Relaxed structures from a DFT study of an O vacancy near the interface of amorphous SiO2 on amorphous InGaZnO4 (model 2)

They can include metastable forms and reference structures, such as a clean host or a free molecule. Learned potentials proposed many of the starting structures, and made any amorphous part.

A reaction's end (FGa20HIn20O149Si35Zn20), relaxed in r2SCAN:
246
Lattice="11 0 0 0 11 0 0 0 26.7144" pbc="T T T"
O 6.981 1.43 0.147
In 8.393 5.76 0.079
In 10.987 9.032 0.064
Zn 9.022 1.154 0.23
O 3.516 9.044 0.153
O 7.248 3.93 0.52
Zn 10.726 3.507 0.611
O 6.715 6.892 0.745
O 6.793 9.467 0.905
Zn 5.889 0.155 0.976
O 9.741 10.544 0.993
Ga 2.541 10.516 1.107
Zn 2.651 7.553 1.234
O 9.732 7.813 1.299
Zn 2.353 2.551 1.716
O 3.956 6.241 1.688
O 4.225 0.045 1.795
O 9.534 2.405 1.783
O 1.435 9.172 1.813
O 1.015 4.072 2.012
O 9.072 5.325 2.089
O 1.623 0.85 2.154
In 8.487 9.233 2.268
Zn 10.562 0.729 2.445
Zn 10.703 6.557 2.352
In 7.89 3.437 2.58
In 5.717 6.664 2.591
O 1.485 6.833 2.943
O 3.532 3.327 2.956
In 2.839 5.245 3.19
O 6.6 2.007 3.368
O 7.465 7.645 3.456
Ga 4.559 10.269 3.47
O 8.936 10.825 3.54
O 6.748 5.07 3.642
Ga 1.624 8.592 3.639
O 3.528 8.762 3.708
In 0.058 3.616 3.796
Ga 8.486 5.986 3.832
O 6.361 10.197 3.757
Zn 4.813 2.403 4.019
O 0.159 1.644 4.249
Zn 1.914 0.837 4.261
Ga 7.361 0.672 4.428
O 9.14 4.071 4.401
O 4.434 6.265 4.415
O 10.064 6.734 4.423
O 3.853 0.636 4.493
O 0.912 10.021 4.618
O 1.54 4.647 5.079
Zn 6.878 8.687 5.114
Zn 10.084 0.102 5.154
Ga 5.726 5.148 5.33
Ga 3.716 7.725 5.453
O 1.79 7.788 5.543
O 4.559 3.654 5.591
O 8.625 1.347 5.654
O 5.024 9.027 5.963
Ga 2.763 3.628 6.141
In 0.251 6.342 6.113
O 6.643 6.738 6.125
O 8.309 9.575 6.087
O 6.168 0.979 6.244
O 2.361 1.81 6.294
In 9.022 3.252 6.409
O 7.033 4.231 6.413
In 4.291 0.097 6.518
Ga 1.088 9.495 6.463
O 10.985 10.986 6.938
O 3.972 6.685 7.031
O 9.546 5.318 7.122
Zn 7.849 0.4 7.29
Zn 6.145 2.698 7.285
Ga 7.725 5.802 7.326
O 2.686 9.898 7.267
Ga 0.885 1.502 7.424
O 10.879 3.036 7.41
O 10.868 8.331 7.439
Zn 5.561 7.761 7.488
Ga 9.046 8.844 7.565
O 2.816 4.128 7.901
O 8.038 2.288 8.141
O 1.06 6.101 8.177
Ga 2.97 5.965 8.368
O 8.202 7.411 8.351
O 4.406 0.645 8.594
Zn 10.94 4.542 8.64
O 8.376 10.139 8.77
Zn 3.334 2.524 8.883
O 5.404 3.076 9.027
O 5.422 8.764 9.044
O 1.649 1.474 9.107
O 7.193 5.248 9.073
Ga 0.663 7.829 9.218
In 3.54 9.726 9.174
O 2.572 7.751 9.533
Ga 8.586 2.728 9.822
O 4.173 5.767 9.818
Ga 8.709 6.192 9.818
Ga 5.659 4.658 9.943
O 0.509 9.592 10.032
Zn 9.848 10.604 9.983
O 9.949 1.534 10.171
O 9.495 4.407 10.171
O 10.331 7.087 10.235
In 7.045 8.978 10.28
In 5.267 1.361 10.442
Ga 0.673 2.03 10.536
O 3.678 2.659 10.871
O 1.016 3.822 10.946
O 7.362 2.193 11.133
Ga 3.693 7.086 11.132
O 3.502 10.622 11.055
O 7.875 7.155 11.161
O 6.11 10.647 11.308
O 8.753 9.786 11.493
Ga 2.733 3.916 11.714
In 1.575 10.146 11.737
O 5.95 4.75 11.769
O 5.294 7.877 11.859
Zn 10.564 4.717 11.989
O 0.881 1.122 12.116
In 9.664 8.001 12.216
O 2.705 8.293 12.248
O 2.996 5.691 12.257
In 7.66 0.423 12.435
Zn 6.98 3.426 12.739
In 4.418 9.661 12.741
In 6.687 6.451 12.77
O 10.754 6.365 12.886
Zn 1.457 7.105 13.174
O 0.333 9.092 13.326
O 6.223 1.847 13.509
O 2.586 3.431 13.495
O 8.075 4.81 13.642
O 8.103 7.746 13.741
O 10.379 3.624 13.817
O 2.478 10.526 13.777
O 9.008 0.727 13.87
In 0.901 2.143 13.89
O 5.661 10.46 14.175
In 3.467 5.115 14.293
O 5.303 6.234 14.431
Si 1.183 9.899 14.489
Si 5.667 0.968 14.761
Si 9.16 4.246 14.774
O 0.199 0.107 15.001
O 2.238 6.627 15.013
O 4.197 1.487 15.235
Si 9.556 10.996 15.169
Si 8.226 8.107 15.309
O 9.009 9.506 15.396
O 8.316 3.039 15.487
O 4.13 8.272 15.676
O 1.676 2.391 15.76
Si 5.361 7.216 15.754
O 1.532 9.007 15.784
O 6.709 8.057 15.9
Si 2.597 7.831 16.05
O 6.638 1.121 16.064
Si 3.227 2.359 16.151
H 1.142 3.685 16.231
O 3.878 3.947 16.16
O 9.071 7.1 16.216
F 0.932 4.611 16.444
O 9.233 0.807 16.523
Si 8.007 1.853 16.532
Si 9.378 5.647 16.86
O 5.098 6.175 16.971
Si 4.623 4.712 17.45
O 2.593 7.49 17.61
O 3.202 1.889 17.681
O 8.111 5.061 17.736
O 5.851 3.813 17.905
O 7.968 2.419 18.043
O 10.418 6.036 18.076
O 0.775 0.706 18.404
Si 7.364 3.844 18.491
O 3.588 4.819 18.656
Si 2.043 1.697 18.793
O 1.405 3.109 19.241
Si 2.517 7.865 19.179
O 9.869 9.719 19.24
O 2.938 9.397 19.466
Si 10.769 6.457 19.6
O 1.034 7.463 19.642
Si 10.857 10.994 19.556
O 2.908 1.014 19.981
O 7.378 3.958 20.099
O 3.548 7.001 20.058
Si 3.741 5.413 20.166
O 9.919 1.082 20.33
O 0.088 5.081 20.428
O 9.632 7.353 20.37
Si 2.544 10.546 20.546
Si 1.22 3.933 20.625
Si 9.269 8.922 20.574
O 5.209 5.221 20.738
O 0.946 10.476 20.654
O 7.677 9 20.946
O 2.61 4.67 21.036
Si 6.482 4.468 21.357
Si 9.386 0.533 21.771
O 0.933 2.813 21.757
O 9.8 9.915 21.81
O 7.763 0.496 21.86
O 3.18 10.422 21.996
O 5.901 3.236 22.229
Si 7.233 9.973 22.201
O 7.312 5.499 22.251
O 5.641 9.845 22.307
O 10.024 1.451 22.933
Si 4.403 10.591 23.017
Si 0.435 2.226 23.168
O 4.875 1.098 23.34
O 9.598 4.972 23.39
O 8.825 7.394 23.368
Si 8.247 5.877 23.513
Si 5.32 2.621 23.589
O 7.831 9.711 23.697
O 1.374 1.199 24.022
O 3.967 3.359 24.162
O 0.446 3.457 24.201
O 0.927 5.988 24.276
Si 8.868 8.66 24.379
O 3.913 9.927 24.396
Si 10.762 4.875 24.483
O 6.467 2.797 24.736
O 3.193 7.362 24.797
O 10.301 9.176 24.839
O 7.541 5.63 24.916
Si 2.044 6.371 25.385
Si 3.995 8.655 25.38
O 5.572 8.294 25.462
Si 1.208 1.262 25.65
Si 3.47 3.521 25.694
O 8.157 8.174 25.787
O 2.761 4.958 25.893
O 10.222 4.89 26.036
O 10.79 1.828 26.195
O 2.384 2.363 26.234
O 1.537 10.805 26.263
Si 6.372 2.891 26.358
Si 6.737 8.236 26.549
O 4.766 3.173 26.65
O 1.291 7.136 26.595

A reaction's end (FGa20HIn20O149Si35Zn20), relaxed in r2SCAN:
246
Lattice="11 0 0 0 11 0 0 0 26.7144" pbc="T T T"
O 6.968 1.472 0.144
In 8.347 5.807 0.095
In 10.986 9.032 0.102
Zn 9.003 1.172 0.229
O 3.517 9.074 0.171
O 7.215 3.969 0.545
Zn 10.688 3.551 0.61
O 6.639 6.919 0.747
O 6.769 9.509 0.934
Zn 5.897 0.219 1.026
O 9.719 10.557 0.982
Ga 2.528 10.54 1.106
Zn 2.665 7.581 1.264
O 9.72 7.826 1.334
Zn 2.323 2.555 1.714
O 3.928 6.224 1.683
O 4.21 0.071 1.795
O 9.521 2.423 1.789
O 1.431 9.193 1.82
O 0.992 4.085 2.01
O 9.043 5.334 2.086
O 1.598 0.857 2.157
In 8.464 9.232 2.275
Zn 10.537 0.727 2.438
Zn 10.677 6.546 2.364
In 7.862 3.432 2.58
In 5.681 6.647 2.599
O 1.46 6.834 2.935
O 3.498 3.315 2.963
In 2.796 5.232 3.171
O 6.57 1.972 3.322
O 7.436 7.627 3.448
Ga 4.544 10.242 3.442
O 8.91 10.821 3.529
O 6.719 5.049 3.628
Ga 1.606 8.582 3.635
O 3.519 8.732 3.686
O 6.343 10.173 3.742
In 0.022 3.591 3.775
Ga 8.456 5.978 3.83
Zn 4.787 2.369 3.992
O 0.13 1.625 4.242
Zn 1.895 0.824 4.253
Ga 7.328 0.659 4.421
O 9.114 4.064 4.388
O 4.403 6.23 4.405
O 10.033 6.731 4.42
O 3.84 0.601 4.472
O 0.893 10.004 4.607
Zn 10.059 0.074 5.135
O 1.509 4.625 5.054
Zn 6.86 8.666 5.097
Ga 5.699 5.112 5.311
Ga 3.693 7.692 5.439
O 1.771 7.759 5.526
O 8.612 1.335 5.626
O 4.543 3.612 5.575
O 5.012 8.982 5.948
Ga 2.736 3.591 6.092
In 0.22 6.31 6.096
O 6.63 6.703 6.093
O 8.293 9.547 6.07
O 6.163 0.929 6.189
O 2.335 1.773 6.228
In 9.019 3.232 6.392
O 7.015 4.196 6.376
Ga 1.061 9.457 6.444
In 4.289 0.035 6.476
O 10.951 10.941 6.917
O 3.961 6.641 7.005
O 9.528 5.29 7.101
Zn 6.131 2.65 7.217
O 2.67 9.849 7.228
Zn 7.853 0.363 7.261
Ga 7.711 5.762 7.287
Ga 0.871 1.454 7.363
O 10.879 2.994 7.376
O 10.844 8.287 7.412
Zn 5.559 7.708 7.462
Ga 9.027 8.803 7.544
O 2.764 4.075 7.857
O 8.021 2.244 8.088
O 1.058 6.075 8.14
Ga 2.95 5.911 8.322
O 8.167 7.376 8.335
O 4.428 0.548 8.54
Zn 0.051 4.452 8.646
Zn 3.335 2.467 8.818
O 8.361 10.095 8.751
O 5.365 3.007 8.944
O 1.677 1.379 9.019
O 7.165 5.2 9.03
O 5.403 8.668 9.04
In 3.531 9.656 9.127
Ga 0.656 7.777 9.184
O 2.566 7.711 9.535
Ga 8.598 2.651 9.76
Ga 5.614 4.593 9.842
O 4.119 5.691 9.772
Ga 8.711 6.111 9.76
O 0.515 9.525 9.997
Zn 9.852 10.529 9.957
O 9.965 1.466 10.096
O 9.495 4.332 10.075
O 10.318 7.018 10.173
In 7.055 8.868 10.243
In 5.235 1.238 10.392
Ga 0.702 1.953 10.44
O 1.089 3.78 10.701
O 3.673 2.568 10.806
O 7.33 2.047 11.008
O 3.528 10.559 11.012
Ga 3.71 7.043 11.097
O 7.894 7.051 11.138
O 6.107 10.525 11.291
O 8.765 9.671 11.456
Ga 2.771 3.9 11.589
O 5.793 4.687 11.679
In 1.602 10.062 11.695
Zn 10.635 4.626 11.788
O 5.329 7.785 11.829
O 0.9 1.027 11.992
O 2.98 5.665 12.207
In 9.691 7.878 12.183
O 2.764 8.259 12.273
In 7.673 0.334 12.351
Zn 6.756 3.269 12.524
O 10.849 6.24 12.745
In 6.705 6.311 12.706
In 4.471 9.602 12.7
Zn 1.498 7.032 13.162
O 10.313 3.224 13.283
O 8.011 4.539 13.27
O 0.345 8.976 13.281
O 6.112 1.711 13.372
O 2.614 3.384 13.36
O 2.394 10.559 13.734
In 1.016 1.996 13.784
O 8.224 7.479 13.778
O 8.836 0.451 13.934
Si 9.204 3.979 14.245
In 3.491 5.036 14.222
O 5.565 10.394 14.245
O 5.345 6.125 14.39
Si 1.152 9.83 14.445
Si 5.604 0.941 14.719
H 9.867 5.086 14.893
O 0.127 10.982 14.985
O 2.246 6.497 15.061
O 4.156 1.487 15.237
Si 9.502 10.79 15.207
Si 8.324 7.856 15.347
O 8.534 3.01 15.371
O 9.127 9.246 15.491
O 1.623 2.413 15.642
O 4.169 8.157 15.643
Si 5.408 7.11 15.713
O 1.577 8.925 15.703
O 6.63 1.253 15.949
O 6.782 7.907 15.875
Si 2.629 7.757 16.033
Si 3.135 2.371 16.102
O 3.857 3.938 16.13
O 9.097 6.78 16.268
Si 8.063 1.858 16.409
O 9.138 0.657 16.513
O 5.147 6.101 16.948
F 10.467 4.712 17.101
Si 4.641 4.651 17.422
Si 9.426 5.824 17.513
O 2.569 7.543 17.623
O 3.093 1.98 17.656
O 8.041 2.449 17.916
O 5.866 3.749 17.892
O 8.09 5.105 18.045
O 0.702 0.866 18.488
Si 7.354 3.754 18.544
O 3.626 4.828 18.64
O 10.114 6.684 18.665
Si 1.994 1.841 18.824
Si 2.652 7.967 19.185
O 1.412 3.264 19.324
O 3.014 9.52 19.436
O 9.88 9.832 19.468
Si 10.85 0.142 19.677
O 3.775 7.093 19.936
O 1.257 7.569 19.864
O 2.905 1.143 19.975
Si 3.86 5.497 20.108
Si 10.899 6.745 20.068
O 7.336 3.7 20.158
O 9.922 1.249 20.444
Si 2.589 10.658 20.525
O 0.177 5.24 20.621
O 5.333 5.247 20.647
Si 1.319 4.083 20.718
O 0.995 10.584 20.693
Si 9.404 9.146 20.901
O 2.72 4.842 21.042
O 9.992 7.656 21.046
O 7.799 9.153 21.169
Si 6.492 4.399 21.361
Si 9.374 0.788 21.912
O 1.066 2.964 21.856
O 7.755 0.667 22.036
O 3.255 10.499 21.955
O 9.883 10.223 22.06
O 7.376 5.402 22.237
O 5.774 3.267 22.255
O 5.69 9.928 22.442
Si 7.274 10.125 22.385
O 9.994 1.787 23.009
Si 4.391 10.642 23.065
Si 0.48 2.399 23.241
O 9.637 5.085 23.433
O 8.638 7.45 23.418
O 4.817 1.143 23.451
Si 8.216 5.883 23.537
Si 5.253 2.673 23.641
O 7.875 9.846 23.873
O 1.347 1.278 24.046
O 3.907 3.418 24.207
O 0.528 3.597 24.304
O 0.936 6.107 24.305
O 3.822 9.94 24.391
Si 10.781 4.995 24.541
Si 8.836 8.67 24.462
O 6.426 2.863 24.754
O 3.237 7.365 24.84
O 7.508 5.592 24.929
O 10.315 9.073 24.875
Si 2.056 6.421 25.428
Si 3.989 8.696 25.395
O 5.581 8.399 25.453
Si 1.182 1.296 25.674
Si 3.432 3.56 25.744
O 8.141 8.164 25.867
O 2.721 4.992 25.951
O 10.215 4.99 26.081
O 10.76 1.868 26.198
O 2.358 2.388 26.276
O 1.514 10.835 26.267
Si 6.344 2.934 26.376
O 1.303 7.186 26.631
Si 6.698 8.281 26.583
O 4.738 3.202 26.682

A reaction's end (FGa20HIn20O149Si35Zn20), relaxed in r2SCAN:
246
Lattice="11 0 0 0 11 0 0 0 26.7144" pbc="T T T"
In 8.403 5.758 0.086
O 3.522 9.039 0.147
In 10.992 9.024 0.059
Zn 9.025 1.144 0.231
O 6.985 1.425 0.151
O 7.252 3.927 0.524
Zn 10.73 3.496 0.613
O 6.729 6.892 0.746
O 6.8 9.465 0.901
Zn 5.892 0.15 0.981
O 9.747 10.534 0.992
Ga 2.543 10.51 1.104
Zn 2.656 7.55 1.232
O 9.734 7.801 1.292
Zn 2.355 2.545 1.72
O 3.961 6.238 1.688
O 4.226 0.038 1.796
O 9.534 2.397 1.783
O 1.439 9.166 1.809
O 1.016 4.066 2.014
O 9.077 5.319 2.094
O 1.625 0.843 2.154
In 8.492 9.225 2.265
Zn 10.565 0.724 2.445
Zn 10.707 6.551 2.352
In 7.893 3.432 2.583
In 5.723 6.662 2.59
O 1.488 6.829 2.942
O 3.534 3.324 2.959
In 2.843 5.242 3.191
O 6.6 2.004 3.368
O 7.469 7.642 3.457
Ga 4.558 10.267 3.474
O 8.937 10.821 3.536
O 6.75 5.068 3.643
Ga 1.624 8.588 3.638
O 3.528 8.759 3.71
In 0.061 3.614 3.8
Ga 8.489 5.982 3.834
O 6.36 10.194 3.758
Zn 4.815 2.401 4.025
O 0.161 1.641 4.249
Zn 1.914 0.832 4.262
Ga 7.362 0.668 4.426
O 9.142 4.067 4.403
O 4.435 6.264 4.417
O 10.067 6.733 4.423
O 3.852 0.634 4.496
O 0.911 10.017 4.617
O 1.54 4.645 5.081
Zn 6.877 8.684 5.115
Zn 10.081 0.1 5.154
Ga 5.726 5.148 5.33
Ga 3.715 7.724 5.455
O 1.788 7.786 5.545
O 4.559 3.653 5.594
O 8.623 1.346 5.653
O 5.023 9.027 5.964
Ga 2.762 3.626 6.142
In 0.249 6.342 6.118
O 6.639 6.74 6.126
O 8.309 9.576 6.084
O 6.163 0.98 6.247
O 2.36 1.809 6.3
In 9.021 3.252 6.411
O 7.033 4.232 6.412
In 4.289 0.096 6.523
Ga 1.087 9.493 6.464
O 10.983 10.986 6.936
O 3.968 6.687 7.035
O 9.545 5.318 7.123
Zn 7.843 0.402 7.289
Zn 6.14 2.702 7.285
Ga 7.724 5.804 7.326
O 2.684 9.897 7.27
Ga 0.881 1.501 7.427
O 10.877 3.036 7.415
O 10.866 8.332 7.441
Zn 5.558 7.763 7.492
Ga 9.044 8.848 7.564
O 2.809 4.128 7.902
O 8.034 2.29 8.14
O 1.057 6.105 8.185
O 8.202 7.412 8.346
Ga 2.965 5.963 8.369
O 4.401 0.647 8.602
Zn 10.941 4.541 8.649
O 8.368 10.142 8.767
Zn 3.327 2.52 8.879
O 5.398 3.081 9.025
O 5.413 8.766 9.049
O 1.64 1.472 9.112
O 7.184 5.256 9.073
Ga 0.656 7.834 9.224
In 3.532 9.732 9.181
O 2.565 7.76 9.547
Ga 8.581 2.733 9.82
O 4.162 5.771 9.822
Ga 8.703 6.199 9.817
Ga 5.65 4.664 9.94
O 0.497 9.597 10.032
Zn 9.836 10.608 9.986
O 9.941 1.537 10.176
O 9.484 4.413 10.172
O 10.324 7.091 10.241
In 7.034 8.992 10.283
In 5.264 1.372 10.447
Ga 0.665 2.032 10.54
O 3.666 2.661 10.865
O 1.002 3.83 10.939
O 7.354 2.199 11.127
Ga 3.68 7.097 11.134
O 3.483 10.614 11.067
O 7.865 7.166 11.156
O 6.094 10.654 11.315
O 8.736 9.792 11.492
Ga 2.719 3.919 11.702
In 1.555 10.151 11.743
O 5.93 4.753 11.769
O 5.276 7.882 11.87
Zn 10.54 4.714 11.996
O 0.878 1.136 12.126
In 9.655 8.008 12.219
O 2.98 5.696 12.253
O 2.682 8.286 12.274
In 7.646 0.434 12.434
Zn 6.975 3.432 12.734
In 6.686 6.452 12.76
In 4.389 9.661 12.761
O 10.742 6.366 12.892
Zn 1.452 7.072 13.173
O 0.295 9.12 13.307
O 6.196 1.857 13.486
O 2.591 3.431 13.484
O 8.085 4.814 13.606
O 8.101 7.732 13.745
O 10.376 3.626 13.821
O 2.45 10.528 13.795
O 9.004 0.729 13.859
In 0.905 2.156 13.902
O 5.601 10.49 14.193
In 3.499 5.107 14.265
O 5.316 6.221 14.429
Si 1.148 9.895 14.488
Si 5.621 1.007 14.752
Si 9.149 4.253 14.768
O 0.184 0.111 15.028
O 2.185 6.527 15.061
O 4.154 1.565 15.207
Si 9.534 10.999 15.167
Si 8.201 8.114 15.311
O 9.011 9.498 15.382
O 8.261 3.07 15.472
O 4.072 8.245 15.592
Si 5.34 7.238 15.728
O 1.477 8.946 15.748
O 1.648 2.493 15.777
O 6.664 8.118 15.858
Si 2.559 7.79 16.028
O 6.591 1.162 16.052
Si 3.201 2.427 16.155
O 3.867 4.005 16.176
O 8.988 7.103 16.263
O 9.175 0.8 16.51
Si 7.975 1.875 16.52
H 0.505 2.989 16.604
Si 9.392 5.641 16.842
F 10.678 3.297 17.021
O 5.097 6.23 16.974
Si 4.635 4.764 17.457
O 2.61 7.501 17.598
O 3.215 1.915 17.67
O 8.192 5.045 17.792
O 5.875 3.882 17.898
O 7.922 2.404 18.042
O 10.531 6.043 17.975
O 0.818 0.728 18.401
Si 7.383 3.846 18.503
O 3.6 4.853 18.666
Si 2.085 1.711 18.807
Si 2.54 7.88 19.168
O 9.905 9.74 19.204
O 1.472 3.125 19.265
O 2.951 9.414 19.444
Si 10.885 0.015 19.541
Si 10.797 6.459 19.53
O 1.062 7.463 19.629
O 2.959 1.017 19.98
O 7.373 3.945 20.112
O 3.58 7.033 20.053
Si 3.751 5.443 20.18
O 9.939 1.093 20.316
O 9.637 7.356 20.269
O 0.086 5.086 20.376
Si 9.288 8.925 20.52
Si 2.57 10.553 20.539
Si 1.229 3.959 20.628
O 0.971 10.502 20.647
O 5.211 5.228 20.759
O 7.698 8.998 20.908
O 2.601 4.728 21.05
Si 6.483 4.463 21.366
Si 9.407 0.526 21.749
O 7.784 0.488 21.837
O 0.936 2.846 21.765
O 9.819 9.905 21.77
O 3.203 10.41 21.989
O 5.899 3.231 22.236
Si 7.256 9.964 22.173
O 7.317 5.491 22.26
O 5.664 9.836 22.289
O 10.044 1.437 22.919
Si 4.427 10.576 23.008
Si 0.444 2.227 23.165
O 4.895 1.083 23.342
O 9.604 4.957 23.394
O 8.842 7.38 23.363
Si 8.257 5.868 23.517
Si 5.326 2.609 23.594
O 7.856 9.702 23.667
O 1.385 1.199 24.019
O 3.969 3.339 24.167
O 0.446 3.445 24.214
O 0.933 5.977 24.277
Si 8.882 8.652 24.368
O 3.931 9.91 24.384
Si 10.767 4.866 24.489
O 6.472 2.793 24.742
O 3.199 7.351 24.795
O 10.315 9.166 24.831
O 7.554 5.629 24.923
Si 2.05 6.361 25.385
Si 4.003 8.645 25.376
O 5.579 8.281 25.461
Si 1.213 1.257 25.647
Si 3.474 3.51 25.698
O 8.163 8.182 25.776
O 2.768 4.95 25.893
O 10.229 4.885 26.042
O 10.794 1.817 26.197
O 2.387 2.356 26.239
O 1.543 10.799 26.258
Si 6.377 2.886 26.363
Si 6.747 8.233 26.544
O 1.298 7.129 26.593
O 4.771 3.166 26.655

A reaction's end (FGa20HIn20O149Si35Zn20), relaxed in r2SCAN:
246
Lattice="11 0 0 0 11 0 0 0 26.7144" pbc="T T T"
In 8.347 5.811 0.09
In 10.983 9.04 0.093
Zn 9 1.183 0.232
O 6.966 1.481 0.152
O 3.515 9.072 0.169
Zn 10.693 3.558 0.61
O 7.21 3.978 0.552
O 6.636 6.92 0.743
O 6.774 9.511 0.922
Zn 5.893 0.214 1.009
O 9.719 10.566 0.976
Ga 2.529 10.539 1.105
Zn 2.663 7.581 1.261
O 9.72 7.838 1.331
Zn 2.326 2.558 1.721
O 3.933 6.229 1.685
O 4.214 0.071 1.791
O 9.525 2.432 1.789
O 1.432 9.196 1.821
O 1 4.09 2.007
O 9.051 5.346 2.083
O 1.604 0.857 2.157
In 8.466 9.247 2.271
Zn 10.545 0.736 2.435
Zn 10.684 6.564 2.361
In 7.872 3.447 2.583
In 5.687 6.656 2.6
O 1.468 6.841 2.935
O 3.491 3.313 2.985
In 2.804 5.239 3.173
O 6.584 1.99 3.333
O 7.444 7.638 3.442
Ga 4.561 10.247 3.439
O 8.925 10.834 3.524
O 6.732 5.064 3.631
Ga 1.621 8.59 3.634
O 3.536 8.736 3.681
O 6.362 10.186 3.734
In 0.035 3.602 3.776
Ga 8.47 5.995 3.828
Zn 4.801 2.377 3.996
Zn 1.914 0.836 4.25
O 0.143 1.636 4.239
Ga 7.347 0.673 4.421
O 9.129 4.084 4.39
O 4.416 6.237 4.41
O 10.045 6.748 4.421
O 3.863 0.603 4.475
O 0.915 10.015 4.609
Zn 10.075 0.083 5.13
O 1.521 4.643 5.054
Zn 6.88 8.678 5.091
Ga 5.717 5.127 5.314
Ga 3.71 7.7 5.439
O 1.792 7.769 5.525
O 8.635 1.356 5.622
O 4.565 3.623 5.579
O 5.031 8.992 5.94
Ga 2.754 3.603 6.078
In 0.237 6.326 6.099
O 6.648 6.725 6.097
O 8.323 9.555 6.051
O 6.187 0.939 6.193
O 2.345 1.789 6.197
In 9.037 3.261 6.392
O 7.031 4.219 6.384
Ga 1.087 9.473 6.444
In 4.317 0.038 6.48
O 10.971 10.957 6.913
O 3.985 6.656 7.014
O 9.541 5.325 7.111
Zn 6.15 2.664 7.22
O 2.697 9.852 7.232
Zn 7.887 0.39 7.256
Ga 0.885 1.482 7.335
Ga 7.724 5.788 7.295
O 10.903 3.03 7.367
O 10.874 8.3 7.409
Zn 5.574 7.733 7.464
Ga 9.06 8.817 7.523
O 2.788 4.077 7.846
O 8.038 2.274 8.076
O 1.097 6.098 8.149
Ga 2.984 5.902 8.323
O 8.179 7.417 8.35
O 4.452 0.56 8.549
Zn 0.106 4.463 8.67
O 8.417 10.123 8.726
Zn 3.377 2.47 8.804
O 1.709 1.398 8.978
O 5.402 3.008 8.96
O 7.181 5.231 9.036
O 5.43 8.697 9.039
In 3.546 9.679 9.14
Ga 0.698 7.793 9.19
O 2.612 7.725 9.572
Ga 8.622 2.679 9.745
O 4.116 5.661 9.796
Ga 8.745 6.124 9.764
Ga 5.641 4.598 9.851
Zn 9.943 10.542 9.908
O 9.989 1.485 10.028
O 0.61 9.55 9.979
O 9.515 4.353 10.079
O 10.339 7.058 10.165
In 7.137 8.876 10.176
In 5.243 1.239 10.428
Ga 0.722 1.983 10.383
O 1.106 3.814 10.652
O 3.675 2.579 10.796
O 7.375 2.061 11.008
O 3.585 10.59 11.038
Ga 3.712 7.057 11.108
O 7.922 7.063 11.145
O 6.185 10.509 11.268
O 8.85 9.687 11.407
Ga 2.789 3.942 11.551
O 5.83 4.675 11.687
In 1.647 10.091 11.728
Zn 10.66 4.603 11.816
O 5.352 7.742 11.812
O 0.874 1.031 11.907
O 2.964 5.702 12.207
In 9.71 7.882 12.189
In 7.78 0.357 12.276
O 2.81 8.324 12.334
Zn 6.775 3.255 12.557
In 4.606 9.575 12.636
O 10.875 6.243 12.733
In 6.735 6.293 12.712
O 10.329 3.135 13.229
Zn 1.504 7.078 13.185
O 6.083 1.667 13.306
O 2.619 3.404 13.315
O 8.044 4.503 13.312
O 0.344 8.981 13.294
In 1.117 1.915 13.734
O 8.233 7.471 13.78
O 2.195 10.777 13.782
O 8.612 0.212 14.045
Si 9.26 3.89 14.237
In 3.465 5.044 14.221
O 5.453 10.392 14.287
O 5.338 6.107 14.386
Si 1.059 9.882 14.485
Si 5.552 0.954 14.682
H 9.982 4.956 14.893
O 2.233 6.519 15.062
O 10.983 10.945 15.072
O 4.109 1.543 15.176
O 8.597 2.893 15.343
Si 9.386 10.673 15.31
Si 8.325 7.763 15.369
O 1.589 2.457 15.607
O 9.163 9.107 15.631
Si 5.399 7.084 15.716
O 4.178 8.146 15.652
O 1.613 8.97 15.684
O 6.547 1.321 15.923
O 6.784 7.858 15.883
Si 2.632 7.78 16.029
Si 3.095 2.392 16.082
O 3.815 3.956 16.136
O 9.051 6.604 16.223
Si 8.008 1.822 16.41
O 8.976 0.543 16.597
O 5.133 6.086 16.957
F 10.383 4.569 17.171
Si 4.604 4.647 17.433
Si 9.389 5.739 17.53
O 3.056 1.969 17.628
O 2.554 7.562 17.62
O 8 2.458 17.898
O 5.815 3.732 17.913
O 8.038 5.103 18.122
O 0.673 0.865 18.478
Si 7.301 3.733 18.565
O 3.589 4.836 18.648
O 10.126 6.655 18.609
Si 1.968 1.837 18.807
Si 2.631 7.969 19.185
O 1.394 3.261 19.315
O 2.999 9.52 19.445
O 9.86 9.829 19.455
Si 10.826 0.14 19.67
O 3.747 7.093 19.945
O 1.229 7.572 19.853
O 2.886 1.144 19.955
Si 10.875 6.735 20.034
Si 3.833 5.497 20.118
O 7.285 3.65 20.177
O 9.899 1.242 20.444
Si 2.57 10.666 20.521
O 0.154 5.235 20.602
Si 1.295 4.077 20.71
O 5.306 5.241 20.656
O 0.975 10.59 20.686
Si 9.374 9.136 20.88
O 2.692 4.839 21.049
O 9.943 7.635 20.997
O 7.77 9.152 21.157
Si 6.46 4.383 21.371
O 1.04 2.956 21.847
Si 9.361 0.773 21.912
O 7.742 0.66 22.042
O 9.862 10.202 22.047
O 3.236 10.527 21.955
O 7.361 5.382 22.238
O 5.737 3.261 22.27
O 5.669 9.932 22.437
Si 7.254 10.119 22.38
O 9.989 1.761 23.014
Si 4.372 10.643 23.068
Si 0.471 2.389 23.238
O 9.63 5.076 23.426
O 8.634 7.439 23.406
O 4.803 1.135 23.484
Si 8.208 5.872 23.53
Si 5.234 2.668 23.66
O 7.857 9.829 23.866
O 1.347 1.277 24.048
O 3.889 3.417 24.223
O 0.52 3.59 24.298
O 0.931 6.101 24.306
O 3.799 9.921 24.382
Si 10.774 4.989 24.535
Si 8.829 8.66 24.451
O 6.411 2.869 24.765
O 3.236 7.35 24.847
O 7.505 5.586 24.926
O 10.306 9.07 24.866
Si 2.046 6.416 25.432
O 5.577 8.4 25.448
Si 3.983 8.687 25.393
Si 1.177 1.296 25.676
Si 3.421 3.56 25.759
O 8.139 8.151 25.858
O 2.703 4.989 25.968
O 10.21 4.987 26.076
O 10.758 1.871 26.199
O 2.353 2.383 26.286
O 1.508 10.833 26.268
Si 6.337 2.942 26.387
O 1.295 7.191 26.631
Si 6.697 8.279 26.576
O 4.73 3.208 26.697
